Relaxed structures: Fm-3m Pt(111) on P63/mmc Nb4AlC3(0001)

9 cells of Pt(111) on 7 of Nb4AlC3(0001), with [01-1] along [5-4-10]; the film is strained by −0.6% and −0.6% in the plane and +1.1% along its normal. The learned potential PET-MAD placed the film on the substrate, for up to three pairs of terminations. DFT then relaxed up to 6 Å on each side of the interface, with the rest of the substrate held and the rest of the film rigid, and the same atoms of each slab alone.

The interface (Al7C21Nb28Pt54), relaxed in r2SCAN+rVV10:
110
Lattice="-1.5676 8.1457 0 -6.2706 -5.4305 0 0 0 38.4" pbc="T T F"
Al -6.266 -1.813 7.372
Al -3.13 -1.813 7.372
Al -4.698 0.902 7.372
Al -1.562 0.902 7.372
Al -6.266 3.617 7.372
Al -3.13 3.617 7.372
Al -1.562 6.332 7.372
Nb -4.705 -2.714 9.579
Nb -6.273 0.001 9.579
Nb -3.138 0.001 9.579
Nb -0.002 0.001 9.579
Nb -4.705 2.716 9.579
Nb -1.57 2.716 9.579
Nb -3.138 5.431 9.579
C -6.272 -3.621 10.755
C -4.705 -0.905 10.755
C -1.57 -0.905 10.755
C -6.272 1.81 10.755
C -3.137 1.81 10.755
C -4.705 4.525 10.755
C -1.57 4.525 10.755
Nb -6.273 -1.81 12.054
Nb -3.138 -1.81 12.054
Nb -4.705 0.906 12.054
Nb -1.57 0.906 12.054
Nb -6.273 3.621 12.054
Nb -3.138 3.621 12.054
Nb -1.57 6.336 12.054
C -4.7 -2.719 13.377
C -6.267 -0.006 13.372
C -3.134 -0.003 13.377
C -0.003 -0.002 13.375
C -4.699 2.719 13.373
C -1.565 2.714 13.371
C -3.134 5.43 13.378
Nb -6.282 -3.612 14.708
Nb -4.708 -0.917 14.725
Nb -1.575 -0.896 14.732
Nb -6.27 1.811 14.711
Nb -3.128 1.82 14.708
Nb -4.694 4.529 14.73
Nb -1.566 4.517 14.706
C -6.249 -1.814 16.042
C -4.718 0.907 15.978
C -1.583 0.892 16.037
C -6.259 3.603 15.981
C -3.137 3.642 16.033
C -1.551 6.354 15.99
C -3.129 -1.811 16.062
Nb -6.238 -5.392 17.198
Nb -4.694 -2.778 17.208
Nb -6.305 0.002 17.2
Nb -3.193 0.008 17.203
Nb -4.676 2.662 17.202
Nb -1.566 2.707 17.2
Nb -3.08 5.451 17.208
Pt -5.1 0.729 19.43
Pt -5.837 3.428 19.435
Pt -1.496 6.878 19.448
Pt -0.508 1.586 19.451
Pt -3.115 2.486 19.45
Pt -1.064 4.261 19.454
Pt -4.696 -1.936 19.608
Pt -2.472 -0.28 19.606
Pt -3.739 5.154 19.629
Pt -3.611 0.982 21.847
Pt -6.242 1.889 21.8
Pt -5.21 -3.521 21.857
Pt -3.118 -1.721 21.922
Pt -5.753 -0.789 21.87
Pt -0.974 0.079 21.875
Pt -1.546 2.792 21.861
Pt -4.178 3.666 21.879
Pt -2.085 5.495 21.865
Pt -6.783 0.406 24.149
Pt -4.684 2.19 24.149
Pt -6.249 -2.313 24.165
Pt -4.164 -0.503 24.169
Pt -2.059 1.296 24.168
Pt -7.277 3.117 24.154
Pt -2.595 4.005 24.167
Pt -5.203 4.917 24.168
Pt -3.109 6.735 24.169
Pt -4.696 -2.069 26.434
Pt -2.606 -0.259 26.434
Pt -5.219 0.646 26.434
Pt -0.516 1.551 26.434
Pt -3.129 2.456 26.434
Pt -5.741 3.361 26.434
Pt -1.038 4.266 26.434
Pt -3.651 5.171 26.434
Pt -1.561 6.981 26.434
Pt -5.219 -3.576 28.706
Pt -3.129 -1.766 28.706
Pt -5.741 -0.86 28.706
Pt -1.038 0.045 28.706
Pt -3.651 0.95 28.706
Pt -6.264 1.855 28.706
Pt -1.561 2.76 28.706
Pt -4.174 3.665 28.706
Pt -2.084 5.475 28.706
Pt -6.266 -2.366 31.017
Pt -4.176 -0.556 31.017
Pt -6.789 0.349 31.017
Pt -2.086 1.255 31.017
Pt -4.699 2.16 31.017
Pt -7.311 3.065 31.017
Pt -2.608 3.97 31.017
Pt -5.221 4.875 31.017
Pt -3.131 6.685 31.017

The strained slab of Fm-3m Pt(111) alone (Pt54), relaxed in r2SCAN+rVV10:
54
Lattice="-1.5676 8.1457 0 -6.2706 -5.4305 0 0 0 25.6" pbc="T T F"
Pt -4.581 -1.756 7.097
Pt -2.491 0.054 7.097
Pt -5.104 0.96 7.097
Pt -0.401 1.865 7.097
Pt -3.014 2.77 7.097
Pt -5.626 3.675 7.097
Pt -0.923 4.58 7.097
Pt -3.536 5.485 7.097
Pt -1.446 7.295 7.097
Pt -5.138 -3.366 9.405
Pt -3.048 -1.556 9.405
Pt -5.661 -0.651 9.405
Pt -0.958 0.254 9.405
Pt -3.571 1.159 9.405
Pt -6.184 2.064 9.405
Pt -1.481 2.969 9.405
Pt -4.093 3.874 9.405
Pt -2.003 5.685 9.405
Pt -6.213 -2.246 11.669
Pt -4.123 -0.436 11.669
Pt -6.735 0.469 11.669
Pt -2.032 1.374 11.669
Pt -4.645 2.279 11.669
Pt -7.258 3.184 11.669
Pt -2.555 4.089 11.669
Pt -5.168 4.994 11.669
Pt -3.078 6.804 11.669
Pt -4.681 -2.048 13.935
Pt -2.59 -0.238 13.935
Pt -5.203 0.667 13.935
Pt -0.5 1.572 13.935
Pt -3.113 2.477 13.935
Pt -5.726 3.383 13.935
Pt -1.023 4.288 13.935
Pt -3.635 5.193 13.935
Pt -1.545 7.003 13.935
Pt -5.203 -3.554 16.207
Pt -3.113 -1.744 16.207
Pt -5.726 -0.839 16.207
Pt -1.023 0.066 16.207
Pt -3.635 0.971 16.207
Pt -6.248 1.876 16.207
Pt -1.545 2.781 16.207
Pt -4.158 3.686 16.207
Pt -2.068 5.496 16.207
Pt -6.251 -2.344 18.518
Pt -4.16 -0.534 18.518
Pt -6.773 0.371 18.518
Pt -2.07 1.276 18.518
Pt -4.683 2.181 18.518
Pt -7.296 3.086 18.518
Pt -2.593 3.991 18.518
Pt -5.205 4.896 18.518
Pt -3.115 6.706 18.518

The interface (Al7C21Nb28Pt54), relaxed in r2SCAN+rVV10:
110
Lattice="-1.5676 8.1457 0 -6.2706 -5.4305 0 0 0 38.4" pbc="T T F"
Nb -4.701 -2.716 7.517
Nb -6.269 -0.001 7.517
Nb -3.133 -0.001 7.517
Nb -7.836 2.714 7.517
Nb -4.701 2.714 7.517
Nb -1.566 2.714 7.517
Nb -3.133 5.429 7.517
C -6.27 -1.812 8.625
C -3.134 -1.812 8.625
C -4.702 0.903 8.625
C -1.567 0.903 8.625
C -6.27 3.619 8.625
C -3.134 3.619 8.625
C -1.567 6.334 8.625
Nb -6.269 -3.62 10
Nb -4.701 -0.904 10
Nb -1.566 -0.904 10
Nb -6.269 1.811 10
Nb -3.134 1.811 10
Nb -4.701 4.526 10
Nb -1.566 4.526 10
C -4.702 -2.718 11.296
C -6.269 -0.003 11.296
C -3.134 -0.002 11.296
C -4.702 2.713 11.296
C -1.567 2.713 11.296
C -3.134 5.428 11.296
C -1.567 8.143 11.296
Nb -6.271 -1.805 12.637
Nb -3.119 -1.81 12.639
Nb -4.706 0.905 12.631
Nb -1.557 0.895 12.632
Nb -6.268 3.61 12.638
Nb -3.125 3.625 12.632
Nb -1.562 6.334 12.654
C -6.265 -3.635 13.915
C -4.72 -0.905 13.915
C -3.137 1.806 13.917
C -4.694 4.534 13.916
C -1.554 -0.9 13.964
C -6.273 1.794 13.966
C -1.582 4.532 13.967
Nb -4.702 -2.719 15.096
Nb -3.167 0.001 15.094
Nb -4.679 2.738 15.097
Nb -1.558 2.68 15.093
Nb -6.261 0.002 15.157
Nb -0.002 0.004 15.16
Nb -3.136 5.424 15.161
Al -6.3 -2.772 17.416
Al -3.958 -1.326 17.422
Al -1.852 0.557 17.419
Al -4.863 1.295 17.417
Al -2.716 3.531 17.419
Al -5.439 4.071 17.418
Al -1.556 6.31 17.501
Pt -5.286 -4.23 19.421
Pt -3.125 -2.466 19.434
Pt -5.728 -1.495 19.433
Pt -1.031 -0.626 19.446
Pt -3.632 0.275 19.374
Pt -1.581 2.131 19.371
Pt -4.22 2.991 19.368
Pt -6.276 1.175 19.459
Pt -2.106 4.824 19.461
Pt -6.281 -3.007 21.795
Pt -4.172 -1.202 21.794
Pt -6.795 -0.305 21.816
Pt -2.091 0.612 21.786
Pt -4.696 1.511 21.787
Pt -7.313 2.421 21.812
Pt -2.622 3.311 21.789
Pt -5.233 4.217 21.795
Pt -3.138 6.036 21.815
Pt -4.707 -2.716 24.09
Pt -2.613 -0.902 24.091
Pt -5.225 -0.003 24.087
Pt -0.525 0.905 24.089
Pt -3.139 1.807 24.092
Pt -5.749 2.711 24.095
Pt -1.052 3.615 24.094
Pt -3.664 4.524 24.084
Pt -1.57 6.333 24.102
Pt -5.251 -4.293 26.36
Pt -3.161 -2.482 26.36
Pt -5.774 -1.577 26.36
Pt -1.071 -0.672 26.36
Pt -3.684 0.233 26.36
Pt -6.296 1.138 26.36
Pt -1.593 2.043 26.36
Pt -4.206 2.948 26.36
Pt -2.116 4.758 26.36
Pt -6.296 -3.084 28.632
Pt -4.206 -1.274 28.632
Pt -6.819 -0.369 28.632
Pt -2.116 0.537 28.632
Pt -4.729 1.442 28.632
Pt -7.341 2.347 28.632
Pt -2.639 3.252 28.632
Pt -5.251 4.157 28.632
Pt -3.161 5.967 28.632
Pt -4.731 -2.779 30.943
Pt -2.641 -0.969 30.943
Pt -5.254 -0.064 30.943
Pt -0.551 0.841 30.943
Pt -3.163 1.746 30.943
Pt -5.776 2.651 30.943
Pt -1.073 3.557 30.943
Pt -3.686 4.462 30.943
Pt -1.596 6.272 30.943
